Relaxed crystal structures

MgSn2F6 (P21/c), relaxed in r2SCAN:
{"group": "P2_1/c", "cell": {"a": 5.027, "b": 8.724, "c": 7.816, "beta": 113.77}, "sites": [["Mg", "2a", 0, 0, 0], ["Sn", "4e", 0.6319, 0.1346, 0.3369], ["F", "4e", 0.307, 0.1606, 0.0709], ["F", "4e", 0.8985, 0.0879, 0.1998], ["F", "4e", 0.7062, 0.3681, 0.3116]]}

MgSn2F6 (Fdd2), relaxed in r2SCAN:
{"group": "Fdd2", "cell": {"a": 10.746, "b": 17.447, "c": 8.104}, "sites": [["Mg", "8a", 0, 0, 0], ["Sn", "16b", 0.9408, 0.2049, 0.1444], ["F", "16b", 0.9945, 0.1134, 0.0034], ["F", "16b", 0.1299, 0.9938, 0.1786], ["F", "16b", 0.8601, 0.9983, 0.8426]]}

MgSn2F6 (P21/c), relaxed in r2SCAN:
{"group": "P2_1/n", "cell": {"a": 5.079, "b": 5.939, "c": 9.781, "beta": 95.75}, "sites": [["Mg", "2a", 0, 0, 0], ["Sn", "4e", 0.4876, 0.3726, 0.1608], ["F", "4e", 0.3314, 0.0512, 0.121], ["F", "4e", 0.8415, 0.2239, 0.1188], ["F", "4e", 0.5865, 0.2673, 0.3626]]}

MgGe2F6 (C2/c), relaxed in r2SCAN:
{"group": "C2/c", "cell": {"a": 10.084, "b": 8.305, "c": 10.078, "beta": 123.79}, "sites": [["Mg", "4e", 0, 0.0902, 0.75], ["Ge", "8f", 0.1299, 0.2471, 0.1292], ["F", "8f", 0.1232, 0.0972, 0.9868], ["F", "8f", 0.1479, 0.2538, 0.7586], ["F", "8f", 0.8571, 0.9207, 0.7411]]}

MgHgSn2F6 (C2/c), relaxed in r2SCAN:
{"group": "C2/c", "cell": {"a": 10.411, "b": 8.341, "c": 10.44, "beta": 119.75}, "sites": [["Mg", "4e", 0, 0.1244, 0.75], ["Sn", "8f", 0.1445, 0.2546, 0.1353], ["Hg", "4d", 0.25, 0.25, 0.5], ["F", "8f", 0.1443, 0.1244, 0.9658], ["F", "8f", 0.1312, 0.2904, 0.7396], ["F", "8f", 0.8818, 0.9654, 0.7875]]}

CeMgF6 (P42/m), relaxed in r2SCAN:
{"group": "P4_2/m", "cell": {"a": 4.941, "c": 8.099}, "sites": [["Ce", "2e", 0, 0, 0.25], ["Mg", "2b", 0.5, 0.5, 0], ["F", "4j", 0.22, 0.1816, 0], ["F", "8k", 0.738, 0.3126, 0.1593]]}

MgZrF6 (P42/m), relaxed in r2SCAN:
{"group": "P4_2/m", "cell": {"a": 4.835, "c": 7.604}, "sites": [["Zr", "2e", 0, 0, 0.25], ["Mg", "2b", 0.5, 0.5, 0], ["F", "4j", 0.1941, 0.1824, 0], ["F", "8k", 0.7313, 0.2855, 0.1666]]}
